Relaxed structures from a DFT study of these cases:
- methoxo(methyl)bis(methylcyclopentadienyl)hafnium adsorbed on a full inhibitor layer of butylphosphonic acid (bound by BuPO3H2 → PC4H10O3* + ½ H2; 5.4 per nm²) on bare Cu(111)
- the reaction Hf(MeCp)2Me(OMe) → Hf(MeCp)2(OMe)* + Me* (Hf(MeCp)2Me(OMe) = methoxo(methyl)bis(methylcyclopentadienyl)hafnium) at a full inhibitor layer of butylphosphonic acid (bound by BuPO3H2 → PC4H10O3* + ½ H2; 5.4 per nm²) on bare Cu(111)
- the reaction [C4H9O3P]H* + Hf(MeCp)2Me(OMe) → [C4H9O3P]Hf(MeCp)2(OMe)* + CH4 (Hf(MeCp)2Me(OMe) = methoxo(methyl)bis(methylcyclopentadienyl)hafnium) at a full inhibitor layer of butylphosphonic acid (bound by BuPO3H2 → PC4H10O3* + ½ H2; 5.4 per nm²) on bare Cu(111)
- methoxo(methyl)bis(methylcyclopentadienyl)hafnium adsorbed on a full inhibitor layer of butylphosphonic acid (bound by BuPO3H2 → PC4H10O3* + ½ H2; 5.4 per nm²), less one molecule per cell, on bare Cu(111)
- the reaction [C4H9O3P]H* + Hf(MeCp)2Me(OMe) → [C4H9O3P]Hf(MeCp)2(OMe)* + CH4 (Hf(MeCp)2Me(OMe) = methoxo(methyl)bis(methylcyclopentadienyl)hafnium) at a full inhibitor layer of butylphosphonic acid (bound by BuPO3H2 → PC4H10O3* + ½ H2; 5.4 per nm²), less one molecule per cell, on bare Cu(111)

They can include metastable forms and reference structures, such as a clean host or a free molecule. Learned potentials proposed many of the starting structures, and made any amorphous part.

A slab (C46Cu108H100HfO25P8), relaxed in r2SCAN+rVV10 with the first 54 atoms held:
288
Lattice="13.0813 0 0 -6.5407 11.3288 0 0 0 35" pbc="T T F"
Cu 2.907 0 6
Cu 7.267 0 6
Cu 11.628 0 6
Cu 0.727 1.259 6
Cu 5.087 1.259 6
Cu 9.448 1.259 6
Cu -1.454 2.518 6
Cu 2.907 2.518 6
Cu 7.267 2.518 6
Cu 0.727 3.776 6
Cu 5.087 3.776 6
Cu 9.448 3.776 6
Cu -1.454 5.035 6
Cu 2.907 5.035 6
Cu 7.267 5.035 6
Cu -3.634 6.294 6
Cu 0.727 6.294 6
Cu 5.087 6.294 6
Cu -1.454 7.553 6
Cu 2.907 7.553 6
Cu 7.267 7.553 6
Cu -3.634 8.811 6
Cu 0.727 8.811 6
Cu 5.087 8.811 6
Cu -5.814 10.07 6
Cu -1.453 10.07 6
Cu 2.907 10.07 6
Cu 1.454 0 8.055
Cu 5.814 0 8.055
Cu 10.174 0 8.055
Cu -0.727 1.259 8.055
Cu 3.634 1.259 8.055
Cu 7.994 1.259 8.055
Cu 1.454 2.518 8.055
Cu 5.814 2.518 8.055
Cu 10.174 2.518 8.055
Cu -0.727 3.776 8.055
Cu 3.634 3.776 8.055
Cu 7.994 3.776 8.055
Cu -2.907 5.035 8.055
Cu 1.454 5.035 8.055
Cu 5.814 5.035 8.055
Cu -0.727 6.294 8.055
Cu 3.634 6.294 8.055
Cu 7.994 6.294 8.055
Cu -2.907 7.553 8.055
Cu 1.454 7.553 8.055
Cu 5.814 7.553 8.055
Cu -5.087 8.811 8.055
Cu -0.727 8.811 8.055
Cu 3.634 8.811 8.055
Cu -2.907 10.07 8.055
Cu 1.454 10.07 8.055
Cu 5.814 10.07 8.055
Cu 4.348 0.007 10.139
Cu 2.19 1.235 10.089
Cu 10.876 1.239 10.087
Cu -0.019 2.497 10.074
Cu 4.363 2.494 10.083
Cu 8.725 2.51 10.139
Cu 2.166 3.758 10.091
Cu 6.548 3.769 10.121
Cu -0.004 5.001 10.122
Cu 4.35 5.032 10.089
Cu 8.716 5.006 10.086
Cu -2.182 6.256 10.088
Cu 6.524 6.284 10.111
Cu -0.002 7.522 10.075
Cu 8.712 7.562 10.088
Cu -2.205 8.812 10.085
Cu 2.166 8.764 10.088
Cu 4.36 10.036 10.083
Cu -0.006 10.071 10.075
Cu 2.162 11.316 10.074
Cu 6.527 11.285 10.076
Cu 6.532 1.26 10.154
Cu 10.901 3.759 10.155
Cu 2.164 6.275 10.164
Cu 4.331 7.521 10.16
Cu 6.516 8.8 10.157
Cu -4.387 10.055 10.173
Cu 0.731 1.193 12.008
Cu -3.605 6.309 12.027
Cu -1.467 7.54 12.034
Cu 0.691 8.797 12.045
Cu 2.888 10.011 12.017
Cu 9.428 1.187 12.128
Cu 11.625 2.444 12.132
Cu 2.894 2.457 12.074
Cu 0.723 3.659 12.127
Cu 5.105 3.765 12.051
Cu 2.884 5.018 12.121
Cu 7.284 5.026 12.127
Cu 7.27 7.574 12.111
Cu -1.447 10.069 12.081
Cu 0.738 11.305 12.141
Cu 5.041 11.267 12.06
Cu 5.126 1.238 12.237
Cu 7.282 2.546 12.176
Cu 9.507 3.743 12.206
Cu -1.456 5.012 12.202
Cu 0.695 6.235 12.169
Cu 5.091 6.244 12.179
Cu -3.606 8.805 12.203
Cu 5.037 8.767 12.181
Cu -3.638 11.326 12.185
Cu 2.827 7.512 12.29
Cu 7.227 10.048 12.267
O 3.624 3.563 13.649
O 8.261 6.105 13.695
O 11.724 0.876 13.823
O -0.369 5.627 13.922
O 0.165 9.168 13.899
O 8.632 0.425 14.049
O 2.744 0.023 14.138
O 7.644 2.744 14.099
O 4.488 8.566 14.08
O 0.628 3.319 14.154
O 5.255 6.151 14.212
O -3.14 8.904 14.211
O 5.098 1.637 14.307
O 9.998 4.372 14.253
O 1.954 7.432 14.341
O 6.77 10.295 14.311
P 4.379 2.882 14.814
P 9.19 5.554 14.799
P 12.551 0.158 14.897
P 8.321 1.666 14.919
P 0.297 4.629 14.878
H 5.361 4.833 14.929
P 5.138 7.497 14.939
H -3.005 7.59 14.853
P 1.101 8.561 14.936
H 6.717 8.924 14.945
H 2.146 10.461 14.916
H 4.984 0.256 14.991
H 0.568 2.027 14.965
H 9.898 3.087 15.017
H 1.815 6.162 14.975
P -3.198 10.241 14.971
O -2.915 6.667 15.292
O 5.363 3.937 15.418
O 6.573 8.003 15.358
O -1.754 10.689 15.418
O 0.44 1.205 15.545
O 9.652 2.24 15.527
O 1.607 5.264 15.451
O 2.043 9.669 15.532
H 2.569 1.759 15.819
H 7.51 4.357 15.94
H 4.284 10.237 15.921
H -1.443 3.51 15.989
H -0.54 7.243 15.999
H 6.689 0.395 16.068
C 3.282 2.507 16.166
C 8.206 5.145 16.232
H 3.399 6.595 16.225
C -0.724 4.265 16.31
C 0.12 8.046 16.34
H -4.967 9.415 16.28
C 4.973 11.007 16.274
C 7.365 1.196 16.368
H 2.738 3.437 16.351
H 7.615 6.052 16.4
H 10.919 0.575 16.473
H -1.294 5.171 16.536
C 4.247 7.232 16.475
H -0.524 8.915 16.517
C -4.062 9.969 16.518
H 6.746 2.068 16.598
H 3.833 8.2 16.775
H -4.376 10.95 16.885
H -2.849 8.293 17.171
H 4.484 1.081 17.264
H 0.629 2.893 17.285
H 9.557 3.866 17.331
H 5.473 5.65 17.297
C 3.983 2.038 17.441
H 1.478 6.783 17.449
H 6.223 9.623 17.377
H 2.256 11.246 17.362
C 0.021 3.762 17.547
C 8.972 4.772 17.5
C 5.706 10.573 17.544
C 8.147 0.76 17.607
C 5.032 6.598 17.622
C 0.866 7.672 17.618
C -3.28 9.207 17.591
H 4.761 2.755 17.731
H 9.681 5.568 17.755
H 6.478 11.31 17.796
H 8.795 1.575 17.949
H 0.707 4.534 17.914
H 5.862 7.25 17.916
H 1.552 8.482 17.895
H -2.441 9.816 17.946
H 11.412 2.638 18.237
H 2.139 1.286 18.25
H -0.024 10.902 18.345
H 7.251 3.82 18.363
H 8.046 8.251 18.358
H 3.299 5.691 18.5
H -0.824 6.648 18.46
H 3.954 9.726 18.459
C 2.994 1.883 18.59
C -0.959 3.367 18.647
C 7.196 0.346 18.728
C 8.016 4.548 18.667
C 4.755 10.428 18.725
C 4.122 6.341 18.819
C -0.1 7.413 18.768
C -4.193 8.833 18.755
H 10.802 0.06 18.909
H 2.585 2.866 18.851
H -1.554 4.242 18.931
H 7.479 5.48 18.87
H 6.562 1.2 18.997
H -0.685 8.32 18.954
H 3.657 7.286 19.127
H -4.632 9.746 19.177
H -3.072 7.113 19.444
H 4.005 0.239 19.56
H 0.253 1.864 19.633
H 5.234 4.724 19.745
H 1.987 10.282 19.724
C 3.62 1.232 19.809
H 9.222 3.118 19.769
C -3.496 8.036 19.847
H 5.925 8.982 19.844
C -0.286 2.783 19.881
C 8.703 4.066 19.937
H 1.154 6.05 19.9
C 4.836 5.709 20.005
C 5.45 9.955 19.994
C 1.376 11.155 19.965
C 0.594 6.977 20.051
H 4.455 1.825 20.191
H 0.437 3.483 20.309
H 9.445 4.79 20.285
H 5.675 6.326 20.339
H -2.68 8.604 20.301
H 6.231 10.66 20.296
H 8.58 0.587 20.387
H 1.302 7.737 20.392
H 2.904 1.118 20.625
H -4.187 7.764 20.648
H -1.014 2.544 20.659
H 7.983 3.915 20.744
H 0.672 10.859 20.746
H 4.748 9.862 20.825
H 4.158 5.584 20.852
H -0.126 6.807 20.855
H 2.811 3.468 21.522
H -1.577 10.957 21.548
H 6.26 1.718 21.829
H 5.613 3.37 21.894
H -4.155 10.288 21.874
H 1.13 1.303 22.016
H 1.727 4.629 22.294
C -2.018 10.554 22.448
C 5.903 2.507 22.507
C 2.502 3.88 22.485
C -3.382 10.225 22.625
H 3.361 4.389 22.923
C 1.363 1.604 23.028
H 6.746 2.814 23.139
O 4.843 2.077 23.29
C 1.997 2.816 23.401
H 7.031 0.125 23.497
H 0.708 9.706 23.454
C -1.332 10.318 23.662
C 0.128 10.513 23.913
C -3.545 9.769 23.956
Hf 3.535 0.886 24.067
C 0.999 0.905 24.21
H -6.06 11.289 24.249
H -4.464 9.428 24.406
C -2.286 9.837 24.592
C 2.082 2.825 24.808
H 0.346 10.51 24.98
C 1.459 1.65 25.309
H 2.555 3.594 25.401
H -2.078 9.576 25.618
H 5.359 0.694 26.222
C 4.31 1.005 26.181
H 1.369 1.379 26.348
H 4.263 2.039 26.537
H 3.766 0.391 26.905

A slab (C46Cu108H100HfO25P8), relaxed in r2SCAN+rVV10 with the first 54 atoms held:
288
Lattice="13.0813 0 0 -6.5407 11.3288 0 0 0 35" pbc="T T F"
Cu 2.907 0 6
Cu 7.267 0 6
Cu 11.628 0 6
Cu 0.727 1.259 6
Cu 5.087 1.259 6
Cu 9.448 1.259 6
Cu -1.454 2.518 6
Cu 2.907 2.518 6
Cu 7.267 2.518 6
Cu 0.727 3.776 6
Cu 5.087 3.776 6
Cu 9.448 3.776 6
Cu -1.454 5.035 6
Cu 2.907 5.035 6
Cu 7.267 5.035 6
Cu -3.634 6.294 6
Cu 0.727 6.294 6
Cu 5.087 6.294 6
Cu -1.454 7.553 6
Cu 2.907 7.553 6
Cu 7.267 7.553 6
Cu -3.634 8.811 6
Cu 0.727 8.811 6
Cu 5.087 8.811 6
Cu -5.814 10.07 6
Cu -1.453 10.07 6
Cu 2.907 10.07 6
Cu 1.454 0 8.055
Cu 5.814 0 8.055
Cu 10.174 0 8.055
Cu -0.727 1.259 8.055
Cu 3.634 1.259 8.055
Cu 7.994 1.259 8.055
Cu 1.454 2.518 8.055
Cu 5.814 2.518 8.055
Cu 10.174 2.518 8.055
Cu -0.727 3.776 8.055
Cu 3.634 3.776 8.055
Cu 7.994 3.776 8.055
Cu -2.907 5.035 8.055
Cu 1.454 5.035 8.055
Cu 5.814 5.035 8.055
Cu -0.727 6.294 8.055
Cu 3.634 6.294 8.055
Cu 7.994 6.294 8.055
Cu -2.907 7.553 8.055
Cu 1.454 7.553 8.055
Cu 5.814 7.553 8.055
Cu -5.087 8.811 8.055
Cu -0.727 8.811 8.055
Cu 3.634 8.811 8.055
Cu -2.907 10.07 8.055
Cu 1.454 10.07 8.055
Cu 5.814 10.07 8.055
Cu 2.195 1.229 10.085
Cu 10.876 1.245 10.085
Cu 6.531 1.265 10.144
Cu -0.021 2.497 10.069
Cu 4.363 2.487 10.082
Cu 8.725 2.516 10.139
Cu 2.164 3.756 10.087
Cu 6.548 3.774 10.117
Cu -0.008 5.01 10.116
Cu 4.344 5.03 10.086
Cu 8.725 5.017 10.085
Cu -2.161 6.288 10.118
Cu 6.524 6.287 10.105
Cu -0.031 7.518 10.099
Cu 4.327 7.52 10.15
Cu -4.354 7.565 10.084
Cu -2.178 8.779 10.13
Cu 2.158 8.764 10.078
Cu 4.359 10.036 10.075
Cu -0.02 10.063 10.072
Cu 2.162 11.32 10.066
Cu 6.53 11.281 10.073
Cu -2.178 3.773 10.154
Cu 2.151 6.279 10.164
Cu 6.518 8.797 10.152
Cu -4.377 10.047 10.164
Cu -2.183 11.313 10.155
Cu 0.731 1.197 11.999
Cu 5.098 3.764 12.047
Cu -3.592 6.317 12.009
Cu 0.7 8.794 12.01
Cu 2.888 10.017 12.006
Cu 5.038 11.268 12.049
Cu 9.418 1.193 12.131
Cu 11.617 2.446 12.131
Cu 2.891 2.461 12.071
Cu 0.72 3.662 12.112
Cu 2.883 5.02 12.116
Cu 7.281 5.029 12.118
Cu 7.275 7.577 12.108
Cu -1.434 10.051 12.122
Cu 0.733 11.312 12.112
Cu 2.901 -0.001 12.17
Cu 5.122 1.242 12.235
Cu 7.277 2.552 12.174
Cu 9.503 3.761 12.201
Cu -1.458 5.019 12.175
Cu 0.688 6.241 12.157
Cu 5.089 6.243 12.165
Cu -3.598 8.805 12.168
Cu 5.04 8.768 12.165
Cu 2.826 7.516 12.27
Cu 7.225 10.053 12.255
O 3.581 3.551 13.67
O 8.261 6.186 13.677
O 11.714 0.906 13.806
O 0.075 9.171 13.822
O -0.422 5.66 13.864
O 8.645 0.47 14.071
O 7.624 2.775 14.104
O 0.561 3.344 14.137
O 4.428 8.554 14.053
O -2.988 8.923 14.116
O -3.802 11.324 14.121
O 5.232 6.148 14.205
O 5.082 1.641 14.319
O 9.959 4.431 14.261
O 1.879 7.468 14.311
O 6.737 10.307 14.312
P 4.349 2.878 14.827
P 0.237 4.667 14.836
P 9.159 5.621 14.796
H -2.932 7.611 14.798
P 12.526 0.179 14.883
P 8.314 1.711 14.929
H 5.326 4.831 14.93
H 1.749 6.209 14.935
P 5.08 7.494 14.923
P 1.007 8.595 14.882
H 6.639 8.948 14.946
P -3.165 10.22 14.932
H 2.067 10.509 14.88
H 4.964 0.3 15.015
H 0.537 2.048 14.966
H 9.864 3.158 15.028
O -2.952 6.728 15.318
O 5.324 3.943 15.431
O 1.549 5.3 15.404
O 6.497 8.026 15.365
O 0.422 1.219 15.537
O 9.635 2.306 15.541
O 1.932 9.708 15.487
O -1.772 10.733 15.459
H 2.572 1.715 15.859
H 7.476 4.415 15.925
H -0.631 7.272 15.948
H 4.227 10.278 15.864
H -1.501 3.564 15.968
H 6.67 0.453 16.076
C 3.266 2.488 16.19
C 8.156 5.217 16.218
H 3.325 6.576 16.172
H -4.904 9.204 16.151
C 4.927 11.028 16.242
C -0.778 4.319 16.277
C 0.026 8.078 16.285
C 7.358 1.241 16.378
H 2.693 3.405 16.358
H 7.551 6.116 16.373
C 4.163 7.218 16.44
C -4.081 9.858 16.431
H 10.889 0.601 16.462
H -1.343 5.226 16.509
H -0.616 8.946 16.466
H 6.753 2.121 16.617
H 3.738 8.181 16.737
H -4.522 10.807 16.753
H 0.575 2.937 17.246
H -2.772 8.321 17.211
H 4.506 1.12 17.321
H 9.515 3.964 17.336
H 5.397 5.643 17.264
H 6.177 9.606 17.293
H 1.391 6.82 17.39
H 2.22 11.25 17.354
C 3.984 2.07 17.475
C -0.024 3.812 17.509
C 8.916 4.863 17.496
C 5.646 10.539 17.5
C 8.139 0.783 17.608
C 4.932 6.577 17.595
C 0.78 7.709 17.56
C -3.3 9.208 17.572
H 4.748 2.813 17.734
H 9.613 5.67 17.751
H 1.467 8.52 17.831
H 6.403 11.273 17.802
H 8.813 1.578 17.945
H 0.671 4.579 17.87
H 5.745 7.237 17.92
H -2.541 9.901 17.952
H 11.355 2.712 18.207
H 8.075 8.121 18.283
H 3.872 9.647 18.325
H 2.205 1.244 18.355
H 7.207 3.89 18.356
H 3.196 5.621 18.405
H -0.908 6.69 18.409
H -0.056 10.968 18.359
C 3.011 1.934 18.639
C -1.002 3.428 18.615
C 7.184 0.398 18.735
C 7.958 4.63 18.66
C -0.181 7.453 18.715
C -4.246 8.796 18.696
C 4.673 10.321 18.651
H 2.529 2.902 18.814
C 3.998 6.279 18.764
H -1.583 4.31 18.906
H 7.405 5.554 18.86
H -0.762 8.362 18.902
H 4.183 11.271 18.894
H 6.572 1.267 19
H -4.791 9.683 19.045
H 3.507 7.208 19.078
H -3.027 7.211 19.532
H 0.18 1.893 19.597
H 5.146 4.68 19.673
H 5.852 8.811 19.679
H 1.917 10.291 19.748
H 4.099 0.451 19.791
C -0.336 2.825 19.844
H 9.183 3.221 19.765
H 1.074 6.087 19.841
C 3.673 1.452 19.92
C 8.651 4.162 19.932
C -3.541 8.118 19.86
C 5.341 9.754 19.895
C 4.692 5.634 19.954
C 0.515 7.013 19.995
C 1.351 11.198 19.975
H 4.488 2.12 20.217
H 0.405 3.505 20.274
H 9.383 4.897 20.277
H 5.487 6.274 20.347
H 1.226 7.772 20.335
H -2.79 8.776 20.305
H 6.088 10.453 20.283
H 8.595 0.607 20.372
H -1.075 2.605 20.619
H -4.246 7.829 20.649
H 2.96 1.411 20.745
H 7.933 4.004 20.74
H 4.616 9.563 20.689
H 3.99 5.443 20.769
H -0.203 6.842 20.8
H 0.639 10.958 20.769
H -4.887 10.16 21.29
H -1.788 10.301 21.974
H -0.121 0.718 22.075
H 7.252 6.371 22.196
C -4.828 10.752 22.214
C 0.872 0.572 22.471
Cu 7.405 8.825 22.651
H 4.296 10.843 22.764
H 5.747 6.946 22.94
H -2.651 9.059 22.886
C -2.376 10.116 22.879
C -3.579 10.994 22.909
C 6.837 7.035 22.963
H 4.551 9.123 23.084
C 1.539 1.417 23.368
C 4.263 10.073 23.536
C 2.821 0.856 23.637
H -1.737 10.305 23.742
H 1.155 2.339 23.778
H 7.193 6.694 23.94
H 3.224 9.986 23.868
H 3.57 1.281 24.29
H 11.784 1.299 24.604
Hf -5.4 10.592 24.595
C 5.146 10.414 24.69
C 12.045 0.384 25.114
O -4.016 9.646 25.54
H 5.605 8.424 25.575
C 5.693 9.499 25.632
H -3.104 7.9 26.089
C 12.822 0.285 26.302
C -3.414 8.86 26.514
C 6.362 10.234 26.635
H 0.129 1.108 26.882
H -2.525 9.359 26.916
H -4.099 8.656 27.348
H 6.899 9.819 27.475

A slab (C46Cu108H100HfO25P8), relaxed in r2SCAN+rVV10 with the first 54 atoms held:
288
Lattice="13.0813 0 0 -6.5407 11.3288 0 0 0 35" pbc="T T F"
Cu 2.907 0 6
Cu 7.267 0 6
Cu 11.628 0 6
Cu 0.727 1.259 6
Cu 5.087 1.259 6
Cu 9.448 1.259 6
Cu -1.454 2.518 6
Cu 2.907 2.518 6
Cu 7.267 2.518 6
Cu 0.727 3.776 6
Cu 5.087 3.776 6
Cu 9.448 3.776 6
Cu -1.454 5.035 6
Cu 2.907 5.035 6
Cu 7.267 5.035 6
Cu -3.634 6.294 6
Cu 0.727 6.294 6
Cu 5.087 6.294 6
Cu -1.454 7.553 6
Cu 2.907 7.553 6
Cu 7.267 7.553 6
Cu -3.634 8.811 6
Cu 0.727 8.811 6
Cu 5.087 8.811 6
Cu -5.814 10.07 6
Cu -1.453 10.07 6
Cu 2.907 10.07 6
Cu 1.454 0 8.055
Cu 5.814 0 8.055
Cu 10.174 0 8.055
Cu -0.727 1.259 8.055
Cu 3.634 1.259 8.055
Cu 7.994 1.259 8.055
Cu 1.454 2.518 8.055
Cu 5.814 2.518 8.055
Cu 10.174 2.518 8.055
Cu -0.727 3.776 8.055
Cu 3.634 3.776 8.055
Cu 7.994 3.776 8.055
Cu -2.907 5.035 8.055
Cu 1.454 5.035 8.055
Cu 5.814 5.035 8.055
Cu -0.727 6.294 8.055
Cu 3.634 6.294 8.055
Cu 7.994 6.294 8.055
Cu -2.907 7.553 8.055
Cu 1.454 7.553 8.055
Cu 5.814 7.553 8.055
Cu -5.087 8.811 8.055
Cu -0.727 8.811 8.055
Cu 3.634 8.811 8.055
Cu -2.907 10.07 8.055
Cu 1.454 10.07 8.055
Cu 5.814 10.07 8.055
Cu 2.183 1.21 10.083
Cu 6.526 1.238 10.149
Cu 10.888 1.254 10.109
Cu -0.008 2.529 10.082
Cu 4.359 2.479 10.071
Cu 6.525 3.729 10.079
Cu 2.151 3.775 10.079
Cu 4.343 5.03 10.062
Cu 8.728 5.008 10.077
Cu -2.173 6.288 10.122
Cu 2.151 6.309 10.133
Cu 6.525 6.281 10.065
Cu -0.035 7.54 10.141
Cu 8.704 7.533 10.089
Cu 4.346 7.557 10.137
Cu -2.19 8.764 10.101
Cu 2.173 8.787 10.084
Cu 6.548 8.799 10.136
Cu -0.017 10.039 10.087
Cu 4.37 10.062 10.118
Cu -2.181 11.279 10.12
Cu 2.173 11.327 10.086
Cu 6.543 11.293 10.085
Cu 8.696 2.489 10.154
Cu 10.882 3.785 10.152
Cu -0.031 5.033 10.161
Cu -4.344 10.033 10.172
Cu 0.76 1.277 12.017
Cu 2.887 2.505 12.023
Cu 5.042 3.759 12.036
Cu 7.236 4.968 12.008
Cu 9.385 6.213 12.044
Cu -1.454 2.545 12.099
Cu 2.905 5.034 12.068
Cu 5.082 6.263 12.095
Cu 7.237 7.465 12.128
Cu 0.739 8.768 12.075
Cu -1.445 9.924 12.096
Cu 2.938 10.068 12.051
Cu 0.708 11.312 12.104
Cu 5.111 11.322 12.121
Cu 5.054 1.204 12.153
Cu 9.452 1.216 12.182
Cu 9.393 3.735 12.169
Cu 0.748 3.783 12.188
Cu -1.492 5.036 12.229
Cu 0.713 6.313 12.152
Cu 2.951 7.535 12.226
Cu -3.62 8.715 12.159
Cu 5.107 8.83 12.167
Cu -5.753 10.034 12.198
Cu -3.63 11.293 12.202
Cu 7.185 2.474 12.268
O -0.436 1.103 13.693
O -3.425 7.272 13.708
O 1.47 9.85 13.668
O 4.044 0.602 13.909
O 4.592 4.222 13.893
O 8.882 3.582 14.084
O 0.583 6.401 14.091
O 6.628 6.754 14.088
O 5.552 9.041 14.072
O -1.459 9.637 14.093
O 9.627 1.158 14.23
O 1.16 3.931 14.208
O -1.912 5.318 14.226
O 6.341 2.438 14.333
O 2.981 7.947 14.31
O -5.208 10.731 14.261
P 0.506 0.577 14.793
P -2.645 6.529 14.802
P 2.261 9.19 14.816
P -1.803 10.932 14.84
P 9.535 2.514 14.938
H 1.346 2.629 14.855
P 5.501 3.576 14.928
H -1.95 3.919 14.902
P 1.15 5.284 14.939
H 6.591 5.45 14.943
P 6.242 7.992 14.919
H -1.499 8.354 14.887
H 3.218 11.159 14.918
H 6.227 1.161 14.956
H 2.834 6.58 14.966
H -5.321 9.478 15.039
O 1.467 1.705 15.287
O 10.983 3.014 15.333
O 6.037 0.25 15.422
O 2.607 5.683 15.383
O 3.257 10.253 15.387
O -1.67 7.548 15.482
O 6.45 4.66 15.556
O 7.529 8.63 15.562
H 8.667 5.308 15.787
H 0.461 8.093 15.884
H -3.531 9.78 15.933
H 5.399 10.664 15.922
H 3.837 2.25 15.954
H 4.592 6.702 16.017
C 12.603 0.149 16.22
H 7.756 1.728 16.235
C 9.363 6.062 16.158
C 1.197 8.829 16.206
C 4.493 3.051 16.31
H -0.634 4.534 16.285
C 5.252 7.509 16.338
C -2.822 10.538 16.267
H 11.976 1.033 16.377
H 8.785 6.969 16.358
H 0.67 9.77 16.394
H 3.138 0.108 16.499
C 8.66 2.281 16.488
H 3.848 3.918 16.489
C 0.288 5.069 16.498
H 4.618 8.374 16.554
H 8.335 3.27 16.823
H 0.002 6.066 16.844
H 9.796 0.593 17.229
H 1.463 3.381 17.191
H -1.45 9.178 17.231
H -2.551 4.62 17.277
H 2.402 7.398 17.295
H -5.59 10.29 17.323
H 5.816 1.757 17.421
C -3.023 5.593 17.439
H 6.67 6.243 17.356
C 1.922 8.366 17.471
C -2.082 10.026 17.503
C -6.259 11.136 17.498
C 9.408 1.546 17.6
C 5.235 2.668 17.585
C 1.064 4.322 17.584
C 6.012 7.081 17.591
H -2.22 6.29 17.704
H 2.721 9.074 17.725
H 0.907 0.656 17.802
H 5.952 3.457 17.844
H 10.273 2.137 17.925
H 1.925 4.919 17.905
H 6.65 7.9 17.942
H -1.422 10.805 17.901
H -3.782 8.873 18.127
H 8.241 4.852 18.319
H 4.382 5.882 18.304
H 5.193 9.973 18.272
H 7.631 0.683 18.426
H -0.688 3.418 18.42
H 0.117 7.618 18.36
H 3.543 1.693 18.49
C 9.087 5.487 18.609
C -3.069 9.575 18.577
C 5.85 10.781 18.617
C 5.045 6.666 18.694
C 0.963 8.252 18.651
H 11.739 0.31 18.81
C 8.48 1.279 18.782
C 4.285 2.458 18.756
C 0.155 4.026 18.772
H 8.659 6.474 18.815
H 3.717 3.381 18.924
H 4.396 7.515 18.938
H 0.537 9.239 18.862
H -3.661 10.439 18.903
H 8.055 2.228 19.13
H -0.282 4.964 19.133
H -1.855 8.018 19.47
H 1.277 2.357 19.592
H 3.001 10.915 19.629
H 10.14 3.933 19.698
H 6.349 5.29 19.748
H 2.02 6.69 19.724
H 7.214 9.519 19.744
C -2.397 8.916 19.773
C 9.15 0.558 19.943
H 5.516 1.097 19.916
C 0.851 3.309 19.919
C 9.729 4.931 19.873
C 1.611 7.688 19.907
C 6.537 10.363 19.909
C 5.007 2.058 20.034
C 5.742 6.176 19.954
H -2.533 5.571 20.212
H 2.435 8.323 20.246
H -1.678 9.592 20.247
H 9.988 1.139 20.341
H 5.765 2.801 20.3
H 1.67 3.908 20.33
H -5.956 11.191 20.317
H 6.408 6.942 20.36
H -3.127 8.613 20.533
H 0.148 3.103 20.732
H 9.005 4.859 20.688
H 5.024 5.913 20.734
H 0.891 7.611 20.725
H 5.813 10.062 20.669
H 8.445 0.386 20.76
H 4.317 1.97 20.873
H -3.895 10.784 21.209
H 1.392 1.625 22.208
H 8.135 7.008 22.18
C -3.644 11.288 22.15
C 2.344 1.233 22.534
H 12.29 0.457 22.649
Cu -4.659 9.448 22.601
H -1.662 10.384 22.705
C -2.341 11.221 22.774
H 6.654 7.691 22.886
C 7.748 7.702 22.934
H 5.584 10.086 23.097
C 3.234 1.85 23.438
C 5.516 11.108 23.472
C 4.396 1.029 23.566
H 6.356 1.846 23.775
H 4.477 11.293 23.763
H 3.099 2.814 23.906
H 8.058 7.345 23.92
C 5.606 1.334 24.384
H 0.308 2.161 24.577
Hf -4.123 11.121 24.556
C 6.427 11.312 24.637
H 6.055 0.42 24.772
C 0.428 1.211 25.077
H 5.364 1.983 25.226
H 6.584 9.268 25.503
O -2.851 10.052 25.537
C 6.827 10.318 25.573
H -2.028 8.276 26.125
C 1.175 0.987 26.268
C -2.382 9.222 26.548
C -5.49 10.936 26.587
H 1.675 1.739 26.86
H -1.546 9.693 27.077
H -3.166 8.992 27.282
H -5.027 10.438 27.425
